Relaxed surfaces of Sc4Rh3Cu (P4/mmm)

Miller indices refer to the conventional cell with roughly a = 3.2 Å, c = 13.2 Å. A slab's termination, or an adsorbate's site, needn't be the most stable one. Unless it was free, the lattice is the bulk crystal's, which may come from another functional.

A (001) slab with OH added as an adsorbate (4 Cu, 1 H, 1 O, 12 Rh and 16 Sc atoms), relaxed in RPBE with the first 20 atoms held:
34
Lattice="6.4676 0 0 0 6.4676 0 0 0 26.5464" pbc="T T F"
Cu 1.617 1.617 6.207
Cu 4.851 1.617 6.207
Cu 1.617 4.851 6.207
Cu 4.851 4.851 6.207
Sc 0 0 7.913
Sc 3.234 0 7.913
Sc 0 3.234 7.913
Sc 3.234 3.234 7.913
Rh 1.617 1.617 9.563
Rh 4.851 1.617 9.563
Rh 1.617 4.851 9.563
Rh 4.851 4.851 9.563
Sc 0 0 11.234
Sc 3.234 0 11.234
Sc 0 3.234 11.234
Sc 3.234 3.234 11.234
Rh 1.617 1.617 12.886
Rh 4.851 1.617 12.886
Rh 1.617 4.851 12.886
Rh 4.851 4.851 12.886
Sc 3.238 0.005 14.541
Sc 0.005 3.238 14.541
Sc 6.448 6.448 14.497
Sc 3.238 3.238 14.576
Rh 1.551 1.551 16.094
Rh 4.876 4.876 16.215
Rh 4.861 1.673 16.35
Rh 1.673 4.861 16.35
Sc 6.319 6.319 17.705
Sc 3.049 0.346 17.851
Sc 0.346 3.049 17.851
Sc 3.452 3.452 17.878
O 2.175 2.175 19.155
H 2.28 2.28 20.118

A (001) slab with OH added as an adsorbate (4 Cu, 1 H, 1 O, 12 Rh and 16 Sc atoms), relaxed in RPBE with the first 20 atoms held:
34
Lattice="6.4676 0 0 0 6.4676 0 0 0 26.5464" pbc="T T F"
Cu 1.617 1.617 6.207
Cu 4.851 1.617 6.207
Cu 1.617 4.851 6.207
Cu 4.851 4.851 6.207
Sc 0 0 7.913
Sc 3.234 0 7.913
Sc 0 3.234 7.913
Sc 3.234 3.234 7.913
Rh 1.617 1.617 9.563
Rh 4.851 1.617 9.563
Rh 1.617 4.851 9.563
Rh 4.851 4.851 9.563
Sc 0 0 11.234
Sc 3.234 0 11.234
Sc 0 3.234 11.234
Sc 3.234 3.234 11.234
Rh 1.617 1.617 12.886
Rh 4.851 1.617 12.886
Rh 1.617 4.851 12.886
Rh 4.851 4.851 12.886
Sc 3.234 3.245 14.5
Sc 3.234 6.457 14.5
Sc 0 3.238 14.56
Sc 0 6.463 14.56
Rh 1.621 1.617 16.237
Rh 4.847 1.617 16.237
Rh 1.589 4.85 16.3
Rh 4.878 4.85 16.3
Sc 3.234 3.255 17.657
Sc 3.234 6.447 17.656
Sc 0 0.09 17.896
Sc 0 3.142 17.896
O 0 1.617 19.399
H 0 1.615 20.366

A (104) slab (4 Cu, 12 Rh and 16 Sc atoms), relaxed in RPBE:
32
Lattice="3.2338 0 0 0 18.6052 0 0 0 21.9494" pbc="T T F"
Sc 0 3.489 7.347
Sc 0 8.559 7.418
Cu 1.617 5.982 7.502
Sc 0 13.085 7.515
Sc 0 17.631 7.569
Rh 1.617 10.737 7.65
Rh 1.617 1.383 7.782
Rh 1.617 15.389 7.761
Cu 1.617 3.731 9.619
Sc 0 6.079 9.709
Rh 1.617 8.339 9.654
Sc 0 10.727 9.801
Rh 1.617 13.033 9.804
Sc 0 1.335 9.904
Sc 0 15.341 9.907
Rh 1.617 17.663 9.918
Sc 0 3.78 12.045
Rh 1.617 6.058 12.032
Sc 0 8.379 12.042
Rh 1.617 10.688 12.145
Sc 0 12.993 12.148
Sc 0 17.642 12.24
Cu 1.617 1.385 12.331
Rh 1.617 15.382 12.295
Rh 1.617 3.732 14.168
Rh 1.617 8.331 14.188
Rh 1.617 12.984 14.299
Sc 0 6.09 14.381
Sc 0 10.635 14.434
Cu 1.617 17.739 14.447
Sc 0 15.162 14.532
Sc 0 1.627 14.602

A (104) slab with H added as an adsorbate (8 Cu, 1 H, 24 Rh and 32 Sc atoms), relaxed in RPBE with the first 32 atoms held:
65
Lattice="6.4676 0 0 0 18.6052 0 0 0 21.9494" pbc="T T F"
Sc 0 3.489 6.097
Sc 3.234 3.489 6.097
Sc 0 8.559 6.168
Sc 3.234 8.559 6.168
Cu 1.617 5.982 6.252
Cu 4.851 5.982 6.252
Sc 0 13.085 6.265
Sc 3.234 13.085 6.265
Sc 0 17.631 6.319
Sc 3.234 17.631 6.319
Rh 1.617 10.737 6.4
Rh 4.851 10.737 6.4
Rh 1.617 1.383 6.532
Rh 4.851 1.383 6.532
Rh 1.617 15.389 6.511
Rh 4.851 15.389 6.511
Cu 1.617 3.731 8.369
Cu 4.851 3.731 8.369
Rh 1.617 8.339 8.404
Rh 4.851 8.339 8.404
Sc 0 6.079 8.459
Sc 3.234 6.079 8.459
Sc 0 10.727 8.551
Sc 3.234 10.727 8.551
Rh 1.617 13.033 8.554
Rh 4.851 13.033 8.554
Sc 0 1.335 8.654
Sc 3.234 1.335 8.654
Sc 0 15.341 8.657
Sc 3.234 15.341 8.657
Rh 1.617 17.663 8.668
Rh 4.851 17.663 8.668
Sc 0 3.768 10.783
Sc 3.234 3.768 10.783
Rh 4.851 6.05 10.782
Rh 1.617 6.052 10.782
Sc 0 8.373 10.791
Sc 3.234 8.373 10.791
Rh 1.617 10.673 10.893
Rh 4.851 10.709 10.917
Sc 0.008 12.982 10.885
Sc 3.226 12.982 10.885
Rh 1.617 15.373 11.044
Sc 0 17.642 10.99
Sc 3.234 17.642 10.99
Cu 1.617 1.379 11.074
Cu 4.851 1.376 11.074
Rh 4.851 15.365 11.05
Rh 1.617 3.718 12.908
Rh 4.851 3.72 12.911
Rh 1.617 8.304 12.94
Rh 4.851 8.31 12.937
Rh 1.617 12.953 13.02
Sc 0 6.064 13.132
Sc 3.234 6.064 13.132
Rh 4.851 12.86 13.079
Sc 3.236 10.608 13.201
Sc 6.465 10.608 13.201
Cu 1.617 17.696 13.193
Cu 4.851 17.725 13.186
Sc 0 1.609 13.338
Sc 3.234 1.609 13.338
Sc 3.237 15.145 13.271
Sc 6.464 15.145 13.271
H 4.851 14.057 14.355

A (104) slab with H added as an adsorbate (8 Cu, 1 H, 24 Rh and 32 Sc atoms), relaxed in RPBE with the first 32 atoms held:
65
Lattice="6.4676 0 0 0 18.6052 0 0 0 21.9494" pbc="T T F"
Sc 0 3.489 6.097
Sc 3.234 3.489 6.097
Sc 0 8.559 6.168
Sc 3.234 8.559 6.168
Cu 1.617 5.982 6.252
Cu 4.851 5.982 6.252
Sc 0 13.085 6.265
Sc 3.234 13.085 6.265
Sc 0 17.631 6.319
Sc 3.234 17.631 6.319
Rh 1.617 10.737 6.4
Rh 4.851 10.737 6.4
Rh 1.617 1.383 6.532
Rh 4.851 1.383 6.532
Rh 1.617 15.389 6.511
Rh 4.851 15.389 6.511
Cu 1.617 3.731 8.369
Cu 4.851 3.731 8.369
Rh 1.617 8.339 8.404
Rh 4.851 8.339 8.404
Sc 0 6.079 8.459
Sc 3.234 6.079 8.459
Sc 0 10.727 8.551
Sc 3.234 10.727 8.551
Rh 1.617 13.033 8.554
Rh 4.851 13.033 8.554
Sc 0 1.335 8.654
Sc 3.234 1.335 8.654
Sc 0 15.341 8.657
Sc 3.234 15.341 8.657
Rh 1.617 17.663 8.668
Rh 4.851 17.663 8.668
Sc 3.235 3.771 10.782
Sc 6.466 3.771 10.782
Rh 1.617 6.053 10.785
Rh 4.851 6.052 10.784
Sc 0.001 8.373 10.792
Sc 3.233 8.373 10.792
Rh 1.617 10.682 10.887
Rh 4.851 10.684 10.892
Sc 3.237 13.001 10.906
Sc 6.464 13.001 10.906
Cu 1.617 1.407 11.033
Rh 1.617 15.373 11.042
Sc 0.009 17.64 10.997
Sc 3.225 17.64 10.997
Cu 4.851 1.375 11.06
Rh 4.851 15.388 11.065
Rh 1.617 3.718 12.91
Rh 4.851 3.715 12.914
Rh 1.617 8.319 12.94
Rh 4.851 8.319 12.942
Rh 1.617 12.933 13.035
Sc 0 6.069 13.13
Sc 3.234 6.069 13.13
Rh 4.851 12.962 13.058
Sc 3.235 10.627 13.18
Sc 6.467 10.627 13.18
Cu 4.851 17.736 13.177
Sc 0 1.603 13.316
Sc 3.234 1.603 13.316
Sc 0.048 15.177 13.333
Sc 3.186 15.177 13.333
Cu 1.617 17.614 13.354
H 1.617 16.187 14.384

A (104) slab with H added as an adsorbate (8 Cu, 1 H, 24 Rh and 32 Sc atoms), relaxed in RPBE with the first 32 atoms held:
65
Lattice="6.4676 0 0 0 18.6052 0 0 0 21.9494" pbc="T T F"
Sc 0 3.489 6.097
Sc 3.234 3.489 6.097
Sc 0 8.559 6.168
Sc 3.234 8.559 6.168
Cu 1.617 5.982 6.252
Cu 4.851 5.982 6.252
Sc 0 13.085 6.265
Sc 3.234 13.085 6.265
Sc 0 17.631 6.319
Sc 3.234 17.631 6.319
Rh 1.617 10.737 6.4
Rh 4.851 10.737 6.4
Rh 1.617 1.383 6.532
Rh 4.851 1.383 6.532
Rh 1.617 15.389 6.511
Rh 4.851 15.389 6.511
Cu 1.617 3.731 8.369
Cu 4.851 3.731 8.369
Rh 1.617 8.339 8.404
Rh 4.851 8.339 8.404
Sc 0 6.079 8.459
Sc 3.234 6.079 8.459
Sc 0 10.727 8.551
Sc 3.234 10.727 8.551
Rh 1.617 13.033 8.554
Rh 4.851 13.033 8.554
Sc 0 1.335 8.654
Sc 3.234 1.335 8.654
Sc 0 15.341 8.657
Sc 3.234 15.341 8.657
Rh 1.617 17.663 8.668
Rh 4.851 17.663 8.668
Sc 0 3.774 10.783
Sc 3.234 3.773 10.782
Rh 1.618 6.058 10.784
Rh 4.85 6.058 10.784
Sc 0 8.375 10.79
Sc 3.234 8.382 10.792
Rh 1.618 10.696 10.905
Rh 4.85 10.696 10.905
Sc 0 12.989 10.899
Sc 3.234 12.99 10.862
Rh 1.619 15.367 11.05
Rh 4.849 15.367 11.05
Sc 0 17.649 10.983
Sc 3.234 17.639 10.994
Cu 1.622 1.383 11.073
Cu 4.845 1.383 11.073
Rh 1.614 3.731 12.91
Rh 4.853 3.731 12.91
Rh 1.623 8.327 12.937
Rh 4.845 8.327 12.937
Sc 0 6.081 13.134
Sc 3.234 6.068 13.13
Rh 1.587 12.971 13.095
Rh 4.88 12.971 13.095
Sc 0 10.596 13.207
Sc 3.234 10.658 13.194
Cu 1.608 17.734 13.19
Cu 4.86 17.734 13.19
Sc 0 1.614 13.335
Sc 3.234 1.626 13.337
Sc 3.234 15.136 13.28
Sc 0 15.202 13.284
H 0 12.909 14.049

A (104) slab with OH added as an adsorbate (8 Cu, 1 H, 1 O, 24 Rh and 32 Sc atoms), relaxed in RPBE with the first 32 atoms held:
66
Lattice="6.4676 0 0 0 18.6052 0 0 0 21.9494" pbc="T T F"
Sc 0 3.489 6.097
Sc 3.234 3.489 6.097
Sc 0 8.559 6.168
Sc 3.234 8.559 6.168
Cu 1.617 5.982 6.252
Cu 4.851 5.982 6.252
Sc 0 13.085 6.265
Sc 3.234 13.085 6.265
Sc 0 17.631 6.319
Sc 3.234 17.631 6.319
Rh 1.617 10.737 6.4
Rh 4.851 10.737 6.4
Rh 1.617 1.383 6.532
Rh 4.851 1.383 6.532
Rh 1.617 15.389 6.511
Rh 4.851 15.389 6.511
Cu 1.617 3.731 8.369
Cu 4.851 3.731 8.369
Rh 1.617 8.339 8.404
Rh 4.851 8.339 8.404
Sc 0 6.079 8.459
Sc 3.234 6.079 8.459
Sc 0 10.727 8.551
Sc 3.234 10.727 8.551
Rh 1.617 13.033 8.554
Rh 4.851 13.033 8.554
Sc 0 1.335 8.654
Sc 3.234 1.335 8.654
Sc 0 15.341 8.657
Sc 3.234 15.341 8.657
Rh 1.617 17.663 8.668
Rh 4.851 17.663 8.668
Sc 3.235 3.774 10.773
Sc 6.467 3.774 10.773
Rh 1.617 6.05 10.774
Rh 4.851 6.053 10.775
Sc 0 8.368 10.783
Sc 3.234 8.368 10.783
Rh 1.617 10.675 10.884
Rh 4.851 10.673 10.866
Sc 0.009 13.001 10.906
Sc 3.225 13.001 10.906
Sc 0.004 17.627 10.996
Sc 3.23 17.627 10.996
Cu 1.617 1.382 11.063
Cu 4.851 1.388 11.053
Rh 1.617 15.378 11.056
Rh 4.851 15.369 11.103
Rh 1.617 3.743 12.904
Rh 4.851 3.743 12.904
Rh 1.617 8.297 12.934
Rh 4.851 8.303 12.933
Rh 4.851 12.767 13.007
Sc 0 6.066 13.132
Sc 3.234 6.066 13.132
Rh 1.617 12.954 13.053
Sc 0.002 10.592 13.177
Sc 3.232 10.592 13.177
Cu 1.617 17.725 13.189
Cu 4.85 17.88 13.156
Sc 0.004 1.647 13.329
Sc 3.229 1.647 13.329
Sc 3.272 15.163 13.384
Sc 6.429 15.163 13.384
O 4.851 15.266 14.806
H 4.85 14.708 15.602

A (110) slab (4 Cu, 12 Rh and 16 Sc atoms), relaxed in RPBE:
32
Lattice="4.5733 0 0 0 13.3729 0 0 0 21.7599" pbc="T T F"
Sc 0 1.631 7.39
Sc 0 4.863 7.421
Sc 0 8.51 7.421
Sc 0 11.742 7.39
Rh 2.287 0 7.588
Rh 2.287 3.328 7.619
Rh 2.287 10.045 7.619
Cu 2.287 6.686 7.698
Cu 0 6.686 9.494
Rh 0 0 9.695
Sc 2.287 1.631 9.719
Rh 0 3.304 9.71
Sc 2.287 4.912 9.748
Sc 2.287 8.461 9.748
Rh 0 10.069 9.71
Sc 2.287 11.742 9.719
Sc 0 1.631 12.041
Rh 2.287 3.304 12.05
Sc 0 4.912 12.012
Sc 0 8.461 12.012
Rh 2.287 10.069 12.05
Sc 0 11.742 12.041
Rh 2.287 0 12.065
Cu 2.287 6.686 12.266
Rh 0 3.328 14.141
Cu 0 6.686 14.062
Rh 0 10.045 14.141
Rh 0 0 14.171
Sc 2.287 4.863 14.338
Sc 2.287 8.51 14.338
Sc 2.287 1.631 14.37
Sc 2.287 11.742 14.37
